Relaxed structures: Fm-3m LiBr(110) on F-43m TmNiSb(110)

4 cells of LiBr(110) on 3 of TmNiSb(110), with [1-10] along [1-1-2]; the film is strained by −0.8% and −0.8% in the plane and +0.6% along its normal. The learned potential PET-MAD placed the film on the substrate, for up to three pairs of terminations. DFT then relaxed up to 6 Å on each side of the interface, with the rest of the substrate held and the rest of the film rigid, and the same atoms of each slab alone.

The interface (40 Br, 40 Li, 30 Ni, 30 Sb and 30 Tm atoms), relaxed in r2SCAN+rVV10:
170
Lattice="4.4076 6.2332 0 -8.8151 6.2332 0 0 0 53.76" pbc="T T F"
Tm -2.207 3.171 6.64
Tm 2.201 3.171 6.64
Sb -6.612 6.293 6.586
Sb -2.204 6.293 6.586
Sb 2.203 6.293 6.586
Tm -2.207 9.404 6.64
Ni -0.004 1.489 6.839
Ni -4.411 7.723 6.839
Ni -0.004 7.723 6.839
Tm 0 0.003 8.918
Sb -4.41 3.13 8.893
Sb -0.002 3.13 8.893
Ni -2.204 4.648 8.912
Ni 2.203 4.648 8.912
Tm -4.407 6.236 8.918
Tm 0 6.236 8.918
Sb -4.41 9.363 8.893
Ni -2.204 10.881 8.912
Ni 0 1.558 11.161
Tm -2.204 3.117 11.161
Tm 2.204 3.117 11.161
Sb -6.611 6.233 11.161
Sb -2.204 6.233 11.161
Sb 2.204 6.233 11.161
Ni -4.408 7.792 11.161
Ni 0 7.792 11.161
Tm -2.204 9.35 11.161
Tm 0 0 13.365
Sb -4.408 3.117 13.365
Sb 0 3.117 13.365
Ni -6.611 4.675 13.365
Ni -2.204 4.675 13.365
Ni 2.204 4.675 13.365
Tm -4.408 6.233 13.365
Tm 0 6.233 13.365
Sb -4.408 9.35 13.365
Ni 0 1.558 15.569
Tm -2.204 3.117 15.569
Tm 2.204 3.117 15.569
Sb -6.611 6.233 15.569
Sb -2.204 6.233 15.569
Sb 2.204 6.233 15.569
Ni -4.408 7.792 15.569
Ni 0 7.792 15.569
Tm -2.204 9.35 15.569
Tm 0 0 17.773
Sb -4.408 3.117 17.773
Sb 0 3.117 17.773
Ni -6.611 4.675 17.773
Ni -2.204 4.675 17.773
Ni 2.204 4.675 17.773
Tm -4.408 6.233 17.773
Tm 0 6.233 17.773
Sb -4.408 9.35 17.773
Ni 0 1.558 19.976
Tm -2.204 3.117 19.976
Tm 2.204 3.117 19.976
Sb -6.611 6.233 19.976
Sb -2.204 6.233 19.976
Sb 2.204 6.233 19.976
Ni -4.408 7.792 19.976
Ni 0 7.792 19.976
Tm -2.204 9.35 19.976
Sb -4.392 3.106 22.171
Sb 0.003 3.108 22.169
Ni -6.599 4.68 22.167
Ni -2.188 4.679 22.168
Ni 2.215 4.683 22.162
Tm -8.802 6.223 22.18
Tm -4.396 6.216 22.169
Tm 0.013 6.229 22.177
Sb -4.398 9.336 22.163
Ni -4.387 7.726 24.345
Tm -6.604 9.339 24.346
Ni 0.028 1.501 24.38
Tm -2.178 3.119 24.385
Sb -6.592 6.243 24.394
Sb -2.166 6.234 24.373
Sb 2.227 6.264 24.393
Ni 0.024 7.747 24.378
Tm -2.18 9.35 24.36
Ni 2.23 4.625 26.35
Ni -2.147 4.655 26.396
Ni -2.181 10.883 26.409
Sb -4.376 9.341 26.512
Sb -4.385 3.166 26.596
Tm -4.335 6.259 26.568
Tm 0.057 6.277 26.602
Tm -4.366 12.431 26.594
Sb 0.014 3.113 26.651
Li -6.548 8.918 28.183
Br -2.078 6.096 28.487
Br -3.22 11.558 29.236
Li -0.602 8.911 29.286
Br 1.391 7.339 29.697
Br -5.224 7.915 30.031
Li 3.561 6.285 30.265
Li -3.351 6.505 30.451
Li -6.547 6.336 31.478
Br -4.1 4.501 31.557
Li -2.047 2.912 31.725
Br 0.216 1.699 31.814
Br -1.836 7.867 31.771
Br 2.535 4.679 31.885
Li 0.437 6.274 31.867
Li -4.197 9.348 31.878
Br -0.835 4.723 33.615
Br -2.952 10.97 33.586
Li 1.431 3.127 33.7
Li -2.965 6.276 33.743
Li 3.644 6.272 33.683
Br -5.165 7.777 33.743
Br 1.387 7.827 33.735
Li -0.792 9.425 33.686
Br 0.314 1.59 35.627
Li -1.889 3.148 35.627
Br -4.093 4.707 35.627
Br 2.518 4.707 35.627
Li -6.297 6.265 35.627
Li 0.314 6.265 35.627
Br -1.889 7.823 35.627
Li -4.093 9.382 35.627
Li 1.416 3.148 37.563
Br -0.788 4.707 37.563
Li -2.991 6.265 37.563
Li 3.62 6.265 37.563
Br -5.195 7.823 37.563
Br 1.416 7.823 37.563
Li -0.788 9.382 37.563
Br -2.991 10.94 37.563
Br 0.314 1.59 39.5
Li -1.889 3.148 39.5
Br -4.093 4.707 39.5
Br 2.518 4.707 39.5
Li -6.297 6.265 39.5
Li 0.314 6.265 39.5
Br -1.889 7.823 39.5
Li -4.093 9.382 39.5
Li 1.416 3.148 41.436
Br -0.788 4.707 41.436
Li -2.991 6.265 41.436
Li 3.62 6.265 41.436
Br -5.195 7.823 41.436
Br 1.416 7.823 41.436
Li -0.788 9.382 41.436
Br -2.991 10.94 41.436
Li -1.888 3.156 43.271
Li -6.296 6.272 43.271
Li 0.316 6.272 43.271
Li -4.092 9.389 43.271
Br 0.317 1.588 43.355
Br -4.091 4.704 43.355
Br 2.521 4.704 43.355
Br -1.887 7.821 43.355
Br -0.781 4.712 45.245
Br -5.188 7.829 45.245
Br 1.423 7.829 45.245
Br -2.984 10.945 45.245
Li 1.426 3.163 45.471
Li -2.981 6.279 45.471
Li 3.63 6.279 45.471
Li -0.777 9.396 45.471
Li -1.887 3.159 46.885
Li -6.295 6.276 46.885
Li 0.316 6.276 46.885
Li -4.091 9.392 46.885
Br 0.322 1.6 47.261
Br -4.086 4.716 47.261
Br 2.526 4.716 47.261
Br -1.882 7.833 47.261

The strained slab of Fm-3m LiBr(110) alone (40 Br and 40 Li atoms), relaxed in r2SCAN+rVV10:
80
Lattice="4.4076 6.2332 0 -8.8151 6.2332 0 0 0 30.72" pbc="T T F"
Br -0.66 4.668 6.632
Br -5.067 7.785 6.632
Br 1.544 7.785 6.632
Br -2.863 10.901 6.632
Li 1.54 3.113 7.005
Li -2.867 6.23 7.005
Li 3.744 6.23 7.005
Li -0.664 9.347 7.005
Li -1.767 3.116 8.422
Li -6.175 6.233 8.422
Li 0.437 6.233 8.422
Li -3.971 9.35 8.422
Br 0.437 1.554 8.647
Br -3.97 4.671 8.647
Br 2.641 4.671 8.647
Br -1.766 7.788 8.647
Br -0.667 4.668 10.534
Br -5.075 7.785 10.534
Br 1.537 7.785 10.534
Br -2.871 10.902 10.534
Li 1.537 3.116 10.615
Li -2.87 6.233 10.615
Li 3.741 6.233 10.615
Li -0.666 9.349 10.615
Br 0.435 1.551 12.454
Li -1.769 3.11 12.454
Br -3.972 4.668 12.454
Br 2.639 4.668 12.454
Li -6.176 6.226 12.454
Li 0.435 6.226 12.454
Br -1.769 7.785 12.454
Li -3.972 9.343 12.454
Li 1.537 3.11 14.39
Br -0.667 4.668 14.39
Li -2.871 6.226 14.39
Li 3.741 6.226 14.39
Br -5.074 7.785 14.39
Br 1.537 7.785 14.39
Li -0.667 9.343 14.39
Br -2.87 10.901 14.39
Br 0.435 1.551 16.327
Li -1.769 3.11 16.327
Br -3.972 4.668 16.327
Br 2.639 4.668 16.327
Li -6.176 6.226 16.327
Li 0.435 6.226 16.327
Br -1.769 7.785 16.327
Li -3.972 9.343 16.327
Li 1.537 3.11 18.263
Br -0.667 4.668 18.263
Li -2.871 6.226 18.263
Li 3.741 6.226 18.263
Br -5.074 7.785 18.263
Br 1.537 7.785 18.263
Li -0.667 9.343 18.263
Br -2.87 10.901 18.263
Li -1.767 3.117 20.098
Li -6.175 6.234 20.098
Li 0.436 6.234 20.098
Li -3.971 9.35 20.098
Br 0.438 1.549 20.182
Br -3.97 4.666 20.182
Br 2.642 4.666 20.182
Br -1.766 7.782 20.182
Br -0.66 4.673 22.073
Br -5.067 7.79 22.073
Br 1.544 7.79 22.073
Br -2.864 10.907 22.073
Li 1.547 3.124 22.298
Li -2.86 6.24 22.298
Li 3.751 6.24 22.298
Li -0.657 9.357 22.298
Li -1.767 3.12 23.712
Li -6.174 6.237 23.712
Li 0.437 6.237 23.712
Li -3.97 9.354 23.712
Br 0.443 1.561 24.088
Br -3.965 4.678 24.088
Br 2.647 4.678 24.088
Br -1.761 7.794 24.088
